Relaxed structures from a DFT study of these cases:
- MoOCl4 adsorbed on a full inhibitor layer of butanal (bound by butanal → C4H7O* + ½ H2; 4.0 per nm²) on bare W(110)
- the reaction [C4H7O]* + MoOCl4 → Cl* + [C4H7O]MoOCl3* at a full inhibitor layer of butanal (bound by butanal → C4H7O* + ½ H2; 4.0 per nm²) on bare W(110)
- the reaction MoOCl4 → MoOCl3* + Cl* at a full inhibitor layer of butanal (bound by butanal → C4H7O* + ½ H2; 4.0 per nm²) on bare W(110)
- MoOCl4 adsorbed on a full inhibitor layer of butanal (bound by butanal → C4H7O* + ½ H2; 4.0 per nm²), less one molecule per cell, on bare W(110)
- the reaction MoOCl4 → MoOCl3* + Cl* at a full inhibitor layer of butanal (bound by butanal → C4H7O* + ½ H2; 4.0 per nm²), less one molecule per cell, on bare W(110)

They can include metastable forms and reference structures, such as a clean host or a free molecule. Learned potentials proposed many of the starting structures, and made any amorphous part.

A slab (C24Cl4H42MoO7W84), relaxed in r2SCAN+rVV10 with the first 42 atoms held:
162
Lattice="12.9382 0 0 -5.9863 11.47 0 0 0 27.5" pbc="T T F"
W 3.862 0.273 6
W 11.586 0.819 6
W 6.373 1.365 6
W 1.159 1.912 6
W 8.883 2.458 6
W 3.669 3.004 6
W -1.545 3.55 6
W 6.179 4.096 6
W 0.965 4.643 6
W 8.69 5.189 6
W 3.476 5.735 6
W -1.738 6.281 6
W 5.986 6.827 6
W 0.772 7.374 6
W 8.497 7.92 6
W 3.283 8.466 6
W -1.931 9.012 6
W 5.793 9.558 6
W 0.579 10.104 6
W -4.635 10.651 6
W 3.09 11.197 6
W 0 0 8.235
W 7.724 0.546 8.235
W 2.51 1.092 8.235
W 10.235 1.639 8.235
W 5.021 2.185 8.235
W -0.193 2.731 8.235
W 7.531 3.277 8.235
W 2.317 3.823 8.235
W 10.042 4.37 8.235
W 4.828 4.916 8.235
W -0.386 5.462 8.235
W 7.338 6.008 8.235
W 2.124 6.554 8.235
W -3.09 7.101 8.235
W 4.635 7.647 8.235
W -0.579 8.193 8.235
W 7.145 8.739 8.235
W 1.931 9.285 8.235
W -3.283 9.832 8.235
W 4.441 10.378 8.235
W -0.772 10.924 8.235
W 6.371 1.358 10.408
W -1.547 3.558 10.448
W 8.689 5.182 10.408
W 0.772 7.381 10.45
W -1.933 9.005 10.408
W 3.087 11.204 10.449
W 3.863 0.264 10.491
W 11.584 0.823 10.47
W 1.167 1.895 10.486
W 8.874 2.465 10.473
W 3.654 3 10.509
W 6.179 4.087 10.487
W 0.961 4.649 10.469
W 3.485 5.722 10.487
W -1.747 6.289 10.473
W 5.972 6.825 10.509
W 8.497 7.91 10.489
W 3.28 8.472 10.47
W 5.803 9.544 10.488
W 0.571 10.112 10.475
W -4.649 10.648 10.511
W 10.233 1.632 12.553
W 4.999 2.146 12.637
W 7.533 3.262 12.567
W 2.262 3.821 12.641
W -0.387 5.453 12.557
W 7.316 5.973 12.63
W -3.09 7.083 12.57
W 1.927 9.284 12.559
W -3.301 9.798 12.635
W -0.77 10.909 12.572
W 4.592 7.65 12.655
W 6.907 11.466 12.656
W 7.697 0.542 12.769
W 2.497 1.068 12.842
W -0.206 2.766 12.753
W 10.018 4.364 12.761
W 4.819 4.893 12.824
W 2.112 6.597 12.762
W -0.608 8.185 12.759
W 7.134 8.718 12.833
W 4.429 10.414 12.759
O 3.482 4.259 14.348
O 1.18 0.401 14.383
C 9.445 0.426 14.447
O 5.835 8.044 14.383
C 1.125 8.076 14.438
C -1.174 4.24 14.454
C 4.019 1.884 14.629
C 4.437 3.284 14.606
C 6.353 5.666 14.642
C 6.784 7.061 14.633
C -4.264 9.498 14.64
C -3.85 10.899 14.643
O 8.087 0.585 14.685
H 9.99 1.399 14.658
O 10.402 4.387 14.686
H -0.634 5.209 14.682
O -0.237 8.204 14.673
H 1.641 9.063 14.658
H 2.917 1.895 14.829
C -0.459 3.05 14.939
H 5.267 5.662 14.888
H 7.577 9.498 14.855
C 4.182 10.717 14.945
C 1.867 6.915 14.952
H 7.167 3.73 15.225
H -1.177 2.326 15.332
H -3.43 7.584 15.284
H 3.474 9.986 15.343
H 5.116 3.582 15.398
H 1.157 6.193 15.362
H 7.486 7.351 15.406
H -3.162 11.197 15.429
H 4.783 0.016 15.479
H 12.009 0.206 15.538
H 8.236 5.08 15.48
H 3.935 7.385 15.48
H 5.844 1.378 15.635
H 1.354 4.028 15.574
C 7.189 4.779 15.571
C -3.473 8.633 15.626
H -2.429 8.964 15.623
C 4.787 1.095 15.691
C 0.661 3.265 15.942
C 5.297 10.965 15.947
H 1.235 2.336 16.024
C 2.979 7.194 15.97
H 5.838 10.025 16.098
H 3.352 5.125 16.524
H 2.736 8.116 16.511
O 0.728 10.06 16.785
C 6.767 4.852 17.037
C 3.13 6.082 16.999
C -4.027 8.709 17.047
C 4.242 1.387 17.087
H 7.876 8.361 17.103
H 3.241 0.968 17.227
H 10.227 0.959 17.161
H 4.167 2.466 17.248
H 5.735 4.526 17.185
C 10.748 0.005 17.283
C 0.127 3.659 17.316
H -0.424 4.601 17.27
H 6.839 5.878 17.407
H -4.01 9.739 17.408
H 2.209 5.971 17.574
H -0.552 2.894 17.702
H 7.412 4.225 17.654
H 3.929 6.318 17.704
H -3.421 8.114 17.731
H 4.05 10.771 17.719
H 4.886 0.977 17.862
H 11.557 0.153 18.002
H 0.939 3.785 18.035
Cl -0.188 7.412 18.063
Mo 0.552 9.615 18.377
Cl 2.513 8.725 19.202
Cl -1.581 10.042 19.153
Cl 7.166 0.141 19.398

A slab (C24Cl4H42MoO7W84, net moment 0.8 μB), relaxed in r2SCAN+rVV10 with the first 42 atoms held:
162
Lattice="12.9382 0 0 -5.9863 11.47 0 0 0 27.5" pbc="T T F"
W 3.862 0.273 6
W 11.586 0.819 6
W 6.373 1.365 6
W 1.159 1.912 6
W 8.883 2.458 6
W 3.669 3.004 6
W -1.545 3.55 6
W 6.179 4.096 6
W 0.965 4.643 6
W 8.69 5.189 6
W 3.476 5.735 6
W -1.738 6.281 6
W 5.986 6.827 6
W 0.772 7.374 6
W 8.497 7.92 6
W 3.283 8.466 6
W -1.931 9.012 6
W 5.793 9.558 6
W 0.579 10.104 6
W -4.635 10.651 6
W 3.09 11.197 6
W 0 0 8.235
W 7.724 0.546 8.235
W 2.51 1.092 8.235
W 10.235 1.639 8.235
W 5.021 2.185 8.235
W -0.193 2.731 8.235
W 7.531 3.277 8.235
W 2.317 3.823 8.235
W 10.042 4.37 8.235
W 4.828 4.916 8.235
W -0.386 5.462 8.235
W 7.338 6.008 8.235
W 2.124 6.554 8.235
W -3.09 7.101 8.235
W 4.635 7.647 8.235
W -0.579 8.193 8.235
W 7.145 8.739 8.235
W 1.931 9.285 8.235
W -3.283 9.832 8.235
W 4.441 10.378 8.235
W -0.772 10.924 8.235
W 6.371 1.358 10.408
W -1.547 3.557 10.448
W 8.689 5.182 10.407
W 0.772 7.38 10.449
W -1.934 9.005 10.407
W 3.087 11.203 10.449
W 3.864 0.264 10.491
W 11.584 0.823 10.47
W 1.167 1.894 10.486
W 8.874 2.465 10.473
W 3.654 3 10.509
W 6.18 4.086 10.487
W 0.961 4.649 10.469
W 3.485 5.721 10.487
W -1.747 6.289 10.473
W 5.971 6.825 10.51
W 8.497 7.91 10.489
W 3.28 8.472 10.472
W 5.802 9.543 10.488
W 0.57 10.112 10.475
W -4.65 10.648 10.512
W 10.235 1.634 12.553
W 5.001 2.145 12.635
W 7.535 3.263 12.569
W 2.262 3.822 12.641
W -0.385 5.455 12.556
W 7.317 5.973 12.628
W -3.088 7.084 12.573
W 1.927 9.285 12.559
W -3.3 9.798 12.633
W -0.768 10.909 12.575
W 4.591 7.65 12.656
W 6.905 11.467 12.658
W 7.698 0.544 12.768
W 2.498 1.069 12.841
W -0.206 2.767 12.752
W 10.019 4.365 12.761
W 4.821 4.894 12.822
W 2.112 6.598 12.76
W -0.609 8.186 12.758
W 7.135 8.719 12.833
W 4.428 10.415 12.758
O 3.482 4.261 14.343
O 1.182 0.402 14.381
C 9.448 0.429 14.447
O 5.837 8.046 14.38
C 1.127 8.076 14.438
C -1.172 4.243 14.454
C 4.019 1.887 14.627
C 4.438 3.287 14.605
C 6.355 5.667 14.64
C 6.785 7.062 14.633
C -4.263 9.5 14.639
C -3.848 10.9 14.642
O 8.09 0.593 14.68
H 9.994 1.401 14.656
O 10.404 4.389 14.683
H -0.633 5.213 14.682
O -0.236 8.199 14.666
H 1.637 9.066 14.657
H 2.918 1.899 14.828
C -0.457 3.054 14.939
H 5.268 5.666 14.888
C 1.873 6.918 14.949
H 7.578 9.502 14.855
C 4.182 10.719 14.944
H 7.169 3.731 15.221
H -1.174 2.328 15.33
H -3.432 7.583 15.272
H 3.473 9.987 15.341
H 5.117 3.585 15.397
H 1.169 6.191 15.36
H 7.487 7.353 15.404
H -3.16 11.197 15.427
H 4.786 0.02 15.478
H 12.01 0.204 15.537
H 8.238 5.082 15.477
H 3.944 7.392 15.469
H 5.845 1.381 15.632
H 1.357 4.03 15.576
C 7.191 4.78 15.568
C -3.472 8.63 15.62
H -2.427 8.959 15.619
C 4.789 1.098 15.689
C 0.663 3.267 15.942
C 5.297 10.965 15.946
H 1.235 2.338 16.024
C 2.989 7.199 15.962
H 5.836 10.023 16.098
H 3.371 5.129 16.515
H 2.745 8.117 16.507
O 0.746 10.076 16.707
C 6.771 4.851 17.035
C 3.146 6.085 16.99
C -4.024 8.7 17.042
C 4.244 1.392 17.085
H 7.878 8.353 17.1
H 3.244 0.973 17.226
H 10.226 0.959 17.159
H 4.17 2.472 17.246
H 5.74 4.525 17.184
C 10.748 0.006 17.282
C 0.128 3.66 17.317
H -0.422 4.603 17.273
H 6.845 5.876 17.406
H -4.004 9.729 17.407
H 7.417 4.223 17.65
H 2.224 5.975 17.564
H -0.549 2.894 17.703
H 3.943 6.325 17.695
H -3.414 8.105 17.722
H 4.051 10.772 17.72
H 4.889 0.981 17.859
H 11.558 0.155 17.999
H 0.941 3.786 18.035
Cl -0.167 7.411 17.995
Mo 0.57 9.635 18.303
Cl 2.535 8.748 19.149
Cl -1.571 10.043 19.098
Cl 7.178 0.175 19.327

A slab (C24Cl4H42MoO7W84), relaxed in r2SCAN+rVV10 with the first 42 atoms held:
162
Lattice="12.9382 0 0 -5.9863 11.47 0 0 0 27.5" pbc="T T F"
W 3.862 0.273 6
W 11.586 0.819 6
W 6.373 1.365 6
W 1.159 1.912 6
W 8.883 2.458 6
W 3.669 3.004 6
W -1.545 3.55 6
W 6.179 4.096 6
W 0.965 4.643 6
W 8.69 5.189 6
W 3.476 5.735 6
W -1.738 6.281 6
W 5.986 6.827 6
W 0.772 7.374 6
W 8.497 7.92 6
W 3.283 8.466 6
W -1.931 9.012 6
W 5.793 9.558 6
W 0.579 10.104 6
W -4.635 10.651 6
W 3.09 11.197 6
W 0 0 8.235
W 7.724 0.546 8.235
W 2.51 1.092 8.235
W 10.235 1.639 8.235
W 5.021 2.185 8.235
W -0.193 2.731 8.235
W 7.531 3.277 8.235
W 2.317 3.823 8.235
W 10.042 4.37 8.235
W 4.828 4.916 8.235
W -0.386 5.462 8.235
W 7.338 6.008 8.235
W 2.124 6.554 8.235
W -3.09 7.101 8.235
W 4.635 7.647 8.235
W -0.579 8.193 8.235
W 7.145 8.739 8.235
W 1.931 9.285 8.235
W -3.283 9.832 8.235
W 4.441 10.378 8.235
W -0.772 10.924 8.235
W 6.354 1.359 10.445
W 8.683 5.17 10.413
W -1.917 9.027 10.406
W 3.857 0.277 10.482
W 11.58 0.841 10.48
W 1.165 1.906 10.48
W 8.887 2.469 10.492
W 3.661 3.003 10.519
W -1.544 3.564 10.465
W 6.179 4.079 10.488
W 0.957 4.657 10.491
W 3.493 5.724 10.47
W -1.746 6.263 10.479
W 5.979 6.822 10.492
W 0.769 7.392 10.459
W 8.502 7.901 10.471
W 3.277 8.488 10.485
W 5.826 9.536 10.458
W 0.594 10.12 10.473
W -4.644 10.653 10.493
W 3.082 11.204 10.461
W -3.133 7.063 12.535
W 10.237 1.594 12.604
W 7.554 3.268 12.59
W 2.233 3.821 12.624
W -0.423 5.482 12.649
W 4.621 7.637 12.628
W -0.6 8.225 12.58
W -3.295 9.796 12.591
W 6.949 11.456 12.635
W 7.641 0.566 12.653
W 4.926 2.131 12.715
W 7.299 5.952 12.664
W 2.193 6.656 12.715
W 1.921 9.28 12.67
W 4.565 10.412 12.668
W -0.777 10.869 12.664
W 2.466 1.109 12.827
W -0.222 2.806 12.763
W 10.006 4.387 12.795
W 4.82 4.9 12.814
W 7.157 8.688 12.807
O 2.283 10.756 14.211
O 3.432 4.414 14.315
O -0.31 7.089 14.267
O 1.218 0.341 14.371
O 5.809 8.105 14.351
C 3.568 11.351 14.432
C -1.322 4.14 14.543
C 1.013 7.562 14.503
C 4.352 3.403 14.57
C 6.764 7.138 14.604
C -4.224 9.434 14.597
C -3.806 10.831 14.593
C 3.788 2.057 14.745
H 2.673 2.205 14.694
O 10.236 4.322 14.718
C 6.334 5.745 14.691
H 5.231 5.781 14.841
H 7.623 9.438 14.815
H 9.491 0.851 14.949
Cl 7.258 1.835 14.855
C -0.766 2.819 14.904
C 1.949 6.551 14.934
C 4.547 10.411 14.913
H -0.771 4.994 14.964
H 1.029 8.513 15.046
Cl -0.566 10.469 15.138
H 11.331 2.177 15.196
H 1.46 5.604 15.166
H -3.531 7.47 15.216
H 4.092 9.473 15.213
H -3.075 11.126 15.332
H 5.052 3.686 15.353
H 7.449 7.443 15.387
H -2.372 8.754 15.429
H 12.113 0.281 15.493
C -3.432 8.522 15.534
H 1.092 3.501 15.741
H 6.985 3.969 15.784
H 8.099 5.286 15.81
H 3.392 7.909 15.77
C 7.03 5.05 15.862
C 5.601 10.881 15.886
C 0.261 2.844 16.023
H 3.758 6.214 16.019
C 2.942 6.94 16.002
H 6.353 10.093 15.982
H 0.687 1.844 16.127
C 4.109 1.59 16.173
H 5.185 1.739 16.311
H 3.901 0.545 16.368
Mo 6.842 0.076 16.777
C -3.826 8.672 17.002
O 2.121 10.5 16.953
H 3.479 3.492 17.056
C 6.448 5.477 17.208
H 8.053 8.458 17.167
H 10.316 0.533 17.265
C 3.425 2.419 17.26
H -0.73 4.323 17.273
H 5.421 5.116 17.325
H 6.427 6.564 17.317
H -3.634 9.691 17.346
C 5.064 11.195 17.282
H 2.375 2.149 17.358
C -0.337 3.306 17.351
C 2.288 6.992 17.383
H 1.492 7.74 17.413
H 1.852 6.024 17.643
H -3.242 7.999 17.633
H -1.161 2.658 17.654
H 4.577 10.325 17.726
H 11.87 0.031 17.937
H 7.034 5.06 18.028
Cl 7.255 1.94 18.117
H 0.41 3.299 18.148
H 3.914 2.228 18.216
H 3.018 7.253 18.152
Cl -0.641 10.756 18.365

A slab (C24Cl4H42MoO7W84, net moment 0.8 μB), relaxed in r2SCAN+rVV10 with the first 42 atoms held:
162
Lattice="12.9382 0 0 -5.9863 11.47 0 0 0 27.5" pbc="T T F"
W 3.862 0.273 6
W 11.586 0.819 6
W 6.373 1.365 6
W 1.159 1.912 6
W 8.883 2.458 6
W 3.669 3.004 6
W -1.545 3.55 6
W 6.179 4.096 6
W 0.965 4.643 6
W 8.69 5.189 6
W 3.476 5.735 6
W -1.738 6.281 6
W 5.986 6.827 6
W 0.772 7.374 6
W 8.497 7.92 6
W 3.283 8.466 6
W -1.931 9.012 6
W 5.793 9.558 6
W 0.579 10.104 6
W -4.635 10.651 6
W 3.09 11.197 6
W 0 0 8.235
W 7.724 0.546 8.235
W 2.51 1.092 8.235
W 10.235 1.639 8.235
W 5.021 2.185 8.235
W -0.193 2.731 8.235
W 7.531 3.277 8.235
W 2.317 3.823 8.235
W 10.042 4.37 8.235
W 4.828 4.916 8.235
W -0.386 5.462 8.235
W 7.338 6.008 8.235
W 2.124 6.554 8.235
W -3.09 7.101 8.235
W 4.635 7.647 8.235
W -0.579 8.193 8.235
W 7.145 8.739 8.235
W 1.931 9.285 8.235
W -3.283 9.832 8.235
W 4.441 10.378 8.235
W -0.772 10.924 8.235
W 6.355 1.358 10.442
W 8.683 5.17 10.413
W -1.917 9.026 10.406
W 3.858 0.277 10.481
W 11.58 0.84 10.481
W 1.164 1.906 10.479
W 8.886 2.466 10.494
W 3.66 3.004 10.516
W -1.544 3.563 10.466
W 6.178 4.08 10.483
W 0.957 4.657 10.492
W 3.493 5.725 10.47
W -1.745 6.262 10.479
W 5.979 6.822 10.491
W 0.769 7.391 10.459
W 8.503 7.901 10.47
W 3.278 8.489 10.485
W 5.827 9.537 10.456
W 0.595 10.122 10.476
W -4.643 10.653 10.493
W 3.08 11.207 10.465
W -3.132 7.063 12.535
W 10.234 1.591 12.608
W 7.541 3.267 12.582
W 2.235 3.822 12.623
W 4.624 7.636 12.626
W -0.601 8.226 12.581
W -3.293 9.796 12.592
W 6.951 11.455 12.634
W 7.633 0.575 12.678
W 4.928 2.14 12.697
W -0.424 5.484 12.651
W 7.302 5.957 12.659
W 2.193 6.659 12.714
W 1.923 9.279 12.667
W 4.571 10.409 12.665
W -0.776 10.877 12.662
W 2.464 1.111 12.826
W -0.223 2.805 12.763
W 10.005 4.388 12.794
W 4.822 4.899 12.812
W 7.16 8.687 12.805
O 2.295 10.735 14.212
O 3.444 4.414 14.317
O -0.313 7.084 14.27
O 1.221 0.342 14.372
O 5.812 8.101 14.351
C 3.578 11.338 14.429
C -1.33 4.138 14.542
C 1.008 7.552 14.507
C 4.363 3.399 14.569
C 6.769 7.136 14.602
C -4.222 9.434 14.596
C -3.802 10.83 14.59
C 3.793 2.057 14.744
H 2.679 2.21 14.692
O 10.229 4.322 14.719
C 6.341 5.742 14.687
H 5.239 5.774 14.841
H 7.625 9.438 14.814
H 9.499 0.834 14.949
C -0.774 2.816 14.902
C 1.95 6.545 14.933
C 4.566 10.404 14.908
Cl 7.308 1.78 14.973
H -0.778 4.99 14.965
H 1.028 8.504 15.047
Cl -0.558 10.465 15.148
H 11.322 2.175 15.195
H 1.47 5.593 15.161
H -3.527 7.471 15.22
H 4.119 9.461 15.204
H -3.071 11.122 15.33
H 5.066 3.68 15.351
H 7.453 7.441 15.384
H -2.373 8.756 15.438
H 12.123 0.283 15.493
C -3.433 8.523 15.538
H 1.083 3.499 15.738
H 7.008 3.963 15.756
C 7.045 5.042 15.849
H 8.111 5.288 15.798
H 3.353 7.931 15.785
C 5.614 10.881 15.885
C 0.253 2.841 16.022
H 3.78 6.246 16
C 2.938 6.943 16.002
H 6.369 10.096 15.985
H 0.682 1.842 16.125
C 4.105 1.59 16.175
H 5.183 1.731 16.313
H 3.885 0.548 16.37
Mo 6.818 0.08 16.816
C -3.836 8.673 17.004
O 2.12 10.526 16.976
H 3.493 3.5 17.053
C 6.462 5.452 17.2
H 8.043 8.453 17.163
H 10.324 0.533 17.257
H 2.371 2.171 17.347
C 3.425 2.428 17.257
C -0.344 3.303 17.349
H -0.738 4.32 17.272
H 5.437 5.087 17.315
H 6.436 6.539 17.318
H -3.654 9.694 17.346
C 5.072 11.194 17.279
C 2.294 6.948 17.387
H 1.468 7.663 17.434
H 1.897 5.96 17.634
H -3.252 8.004 17.638
H -1.168 2.655 17.653
H 4.584 10.325 17.722
H 11.875 0.032 17.937
H 7.051 5.033 18.017
H 0.403 3.297 18.147
Cl 7.225 1.9 18.195
H 3.904 2.233 18.219
H 3.018 7.225 18.157
Cl -0.674 10.71 18.357

A slab (C24Cl4H42MoO7W84), relaxed in r2SCAN+rVV10 with the first 42 atoms held:
162
Lattice="12.9382 0 0 -5.9863 11.47 0 0 0 27.5" pbc="T T F"
W 3.862 0.273 6
W 11.586 0.819 6
W 6.373 1.365 6
W 1.159 1.912 6
W 8.883 2.458 6
W 3.669 3.004 6
W -1.545 3.55 6
W 6.179 4.096 6
W 0.965 4.643 6
W 8.69 5.189 6
W 3.476 5.735 6
W -1.738 6.281 6
W 5.986 6.827 6
W 0.772 7.374 6
W 8.497 7.92 6
W 3.283 8.466 6
W -1.931 9.012 6
W 5.793 9.558 6
W 0.579 10.104 6
W -4.635 10.651 6
W 3.09 11.197 6
W 0 0 8.235
W 7.724 0.546 8.235
W 2.51 1.092 8.235
W 10.235 1.639 8.235
W 5.021 2.185 8.235
W -0.193 2.731 8.235
W 7.531 3.277 8.235
W 2.317 3.823 8.235
W 10.042 4.37 8.235
W 4.828 4.916 8.235
W -0.386 5.462 8.235
W 7.338 6.008 8.235
W 2.124 6.554 8.235
W -3.09 7.101 8.235
W 4.635 7.647 8.235
W -0.579 8.193 8.235
W 7.145 8.739 8.235
W 1.931 9.285 8.235
W -3.283 9.832 8.235
W 4.441 10.378 8.235
W -0.772 10.924 8.235
W 11.566 0.801 10.445
W 6.367 1.359 10.409
W 8.706 5.182 10.443
W -1.931 9.013 10.409
W 3.084 11.201 10.448
W 3.857 0.27 10.483
W 1.173 1.92 10.497
W 8.868 2.445 10.465
W 3.663 3.003 10.516
W -1.538 3.545 10.458
W 6.186 4.093 10.493
W 0.976 4.671 10.478
W 3.488 5.71 10.499
W -1.735 6.3 10.472
W 5.986 6.814 10.523
W 0.771 7.379 10.456
W 8.498 7.907 10.504
W 3.281 8.47 10.463
W 5.805 9.538 10.479
W 0.57 10.117 10.468
W -4.646 10.649 10.502
W 1.922 9.289 12.546
W -0.778 10.914 12.547
W 12.898 0.008 12.628
W 10.244 1.665 12.581
W 4.991 2.163 12.644
W -0.251 2.684 12.578
W 7.516 3.211 12.553
W -0.357 5.465 12.581
W -3.035 7.151 12.577
W 4.58 7.648 12.626
W 2.28 3.872 12.72
W 10.044 4.313 12.679
W 7.273 5.96 12.747
W -3.33 9.799 12.678
W 4.427 10.429 12.739
W 7.705 0.542 12.767
W 2.544 1.042 12.833
W 2.144 6.643 12.78
W -0.605 8.175 12.77
W 7.122 8.743 12.826
W 4.816 4.891 12.866
O 9.224 5.934 14.125
C 9.439 0.401 14.425
O 1.126 0.535 14.354
O 3.542 4.252 14.435
C 1.144 8.124 14.448
O 5.741 8.188 14.353
Cl 0.451 3.952 14.531
H 10.008 1.364 14.622
C 4.492 3.255 14.641
C 6.68 7.204 14.622
C -3.899 11.031 14.621
O 8.086 0.574 14.701
C 4.03 1.859 14.666
C 6.211 5.811 14.725
O -0.216 8.274 14.695
H 1.68 9.104 14.651
C -4.322 9.62 14.675
H 5.106 5.874 14.842
C 10.101 5.171 14.875
H 7.519 9.633 14.865
C 4.196 10.701 14.92
H 2.968 1.881 14.982
C 1.86 6.944 14.955
H 8.764 3.546 15.172
H -1.957 5.705 15.22
H -1.152 11.381 15.209
C 9.772 3.915 15.307
H 1.132 6.231 15.35
H 3.499 9.945 15.288
H 5.948 1.238 15.397
H 5.192 3.526 15.421
H 7.382 7.501 15.397
H -3.241 11.331 15.432
H 11.886 0.333 15.646
C 4.902 0.96 15.551
H -3.586 7.784 15.58
H 3.73 7.834 15.579
H 6.918 4.014 15.748
H -2.518 9.142 15.729
C -3.575 8.858 15.775
C 6.825 5.091 15.928
C 5.286 10.946 15.946
C 2.957 7.171 15.98
H 5.956 10.082 15.968
H 10.816 2.204 16.105
H 7.846 5.452 16.058
H 3.437 6.208 16.171
C 10.607 3.246 16.349
H -1.365 3.742 16.42
C 4.575 1.044 17.039
H 1.984 8.732 17.143
H 5.033 4.935 17.154
C 6.043 5.343 17.211
C -4.143 9.149 17.164
H 3.551 0.731 17.254
Cl 0.929 1.952 17.338
C 2.417 7.738 17.292
H 7.766 8.789 17.254
C 4.716 11.159 17.348
H 9.956 0.488 17.355
H 4.671 2.071 17.401
H 5.95 6.416 17.403
H -4.157 10.221 17.372
H 5.257 0.416 17.615
H 8.911 2.832 17.655
C 9.891 3.315 17.701
O 0.135 4.967 17.72
H 1.635 7.094 17.698
H 4.222 10.252 17.704
H -3.548 8.662 17.939
H 9.747 4.352 18.012
H 3.209 7.824 18.04
H 6.538 4.887 18.07
H 5.502 11.425 18.058
H 10.479 2.807 18.468
Mo 0.837 3.805 18.691
Cl 3.096 4.085 18.88
Cl -0.192 3.084 20.587

A slab (C24Cl4H42MoO7W84, net moment 1.5 μB), relaxed in r2SCAN+rVV10 with the first 42 atoms held:
162
Lattice="12.9382 0 0 -5.9863 11.47 0 0 0 27.5" pbc="T T F"
W 3.862 0.273 6
W 11.586 0.819 6
W 6.373 1.365 6
W 1.159 1.912 6
W 8.883 2.458 6
W 3.669 3.004 6
W -1.545 3.55 6
W 6.179 4.096 6
W 0.965 4.643 6
W 8.69 5.189 6
W 3.476 5.735 6
W -1.738 6.281 6
W 5.986 6.827 6
W 0.772 7.374 6
W 8.497 7.92 6
W 3.283 8.466 6
W -1.931 9.012 6
W 5.793 9.558 6
W 0.579 10.104 6
W -4.635 10.651 6
W 3.09 11.197 6
W 0 0 8.235
W 7.724 0.546 8.235
W 2.51 1.092 8.235
W 10.235 1.639 8.235
W 5.021 2.185 8.235
W -0.193 2.731 8.235
W 7.531 3.277 8.235
W 2.317 3.823 8.235
W 10.042 4.37 8.235
W 4.828 4.916 8.235
W -0.386 5.462 8.235
W 7.338 6.008 8.235
W 2.124 6.554 8.235
W -3.09 7.101 8.235
W 4.635 7.647 8.235
W -0.579 8.193 8.235
W 7.145 8.739 8.235
W 1.931 9.285 8.235
W -3.283 9.832 8.235
W 4.441 10.378 8.235
W -0.772 10.924 8.235
W 11.565 0.801 10.445
W 6.367 1.36 10.409
W 8.706 5.182 10.443
W -1.931 9.014 10.409
W 3.084 11.201 10.447
W 3.857 0.27 10.483
W 1.173 1.919 10.496
W 8.868 2.445 10.465
W 3.663 3.003 10.517
W -1.538 3.545 10.457
W 6.185 4.093 10.493
W 0.976 4.67 10.478
W 3.488 5.71 10.499
W -1.735 6.3 10.472
W 5.986 6.814 10.523
W 0.771 7.379 10.456
W 8.498 7.907 10.503
W 3.282 8.47 10.463
W 5.805 9.538 10.479
W 0.57 10.117 10.468
W -4.646 10.649 10.502
W 1.923 9.289 12.546
W -0.778 10.914 12.547
W 12.897 0.008 12.628
W 10.244 1.665 12.581
W 4.991 2.163 12.645
W -0.252 2.684 12.578
W 7.515 3.211 12.553
W -0.356 5.465 12.581
W -3.034 7.152 12.577
W 4.58 7.648 12.626
W 2.278 3.872 12.721
W 10.044 4.314 12.679
W 7.273 5.96 12.747
W -3.329 9.798 12.677
W 4.427 10.429 12.739
W 7.706 0.542 12.767
W 2.543 1.042 12.833
W 2.144 6.643 12.781
W -0.604 8.176 12.769
W 7.122 8.742 12.826
W 4.815 4.891 12.867
O 9.226 5.929 14.121
O 1.126 0.532 14.35
C 9.439 0.403 14.425
O 3.54 4.252 14.434
C 1.145 8.126 14.448
O 5.74 8.188 14.351
Cl 0.448 3.953 14.529
H 10.009 1.366 14.623
C 4.49 3.255 14.642
C 6.679 7.203 14.623
H 1.681 9.106 14.649
C -3.9 11.029 14.621
O 8.087 0.576 14.7
C 4.03 1.859 14.665
C 6.211 5.81 14.724
O -0.216 8.276 14.693
C -4.323 9.618 14.673
H 5.105 5.874 14.841
C 10.101 5.172 14.881
H 7.518 9.632 14.862
C 4.198 10.704 14.92
H 2.967 1.878 14.978
C 1.862 6.947 14.956
H 8.771 3.542 15.173
H -1.959 5.711 15.225
H -1.151 11.382 15.212
C 9.775 3.919 15.319
H 3.501 9.946 15.287
H 5.947 1.24 15.399
H 5.191 3.526 15.421
H 1.136 6.234 15.353
H 7.38 7.501 15.399
H -3.245 11.331 15.433
H 11.886 0.338 15.646
C 4.902 0.961 15.552
H -3.587 7.782 15.576
H 3.735 7.836 15.575
H 6.92 4.013 15.743
H -2.519 9.14 15.728
C -3.576 8.856 15.773
C 6.826 5.089 15.926
C 5.287 10.95 15.946
C 2.96 7.179 15.98
H 5.958 10.087 15.967
H 10.828 2.216 16.117
H 7.846 5.45 16.057
H 3.436 6.215 16.179
C 10.608 3.254 16.365
H -1.371 3.762 16.446
C 4.574 1.048 17.041
H 1.994 8.752 17.133
H 5.033 4.93 17.153
C 6.043 5.338 17.209
C -4.144 9.144 17.162
H 3.553 0.727 17.256
Cl 0.941 1.866 17.321
C 2.42 7.756 17.288
H 7.764 8.784 17.252
C 4.715 11.162 17.347
H 9.954 0.489 17.353
H 4.663 2.076 17.4
H 5.951 6.41 17.404
H -4.16 10.217 17.372
H 5.26 0.426 17.618
H 8.902 2.824 17.653
C 9.879 3.313 17.71
O 0.177 5.02 17.687
H 1.634 7.12 17.697
H 4.222 10.254 17.702
H -3.55 8.657 17.936
H 9.727 4.348 18.024
H 3.212 7.842 18.036
H 6.539 4.879 18.067
H 5.5 11.429 18.058
H 10.465 2.808 18.48
Mo 0.914 3.801 18.58
Cl 3.144 4.154 18.97
Cl -0.184 3.162 20.478
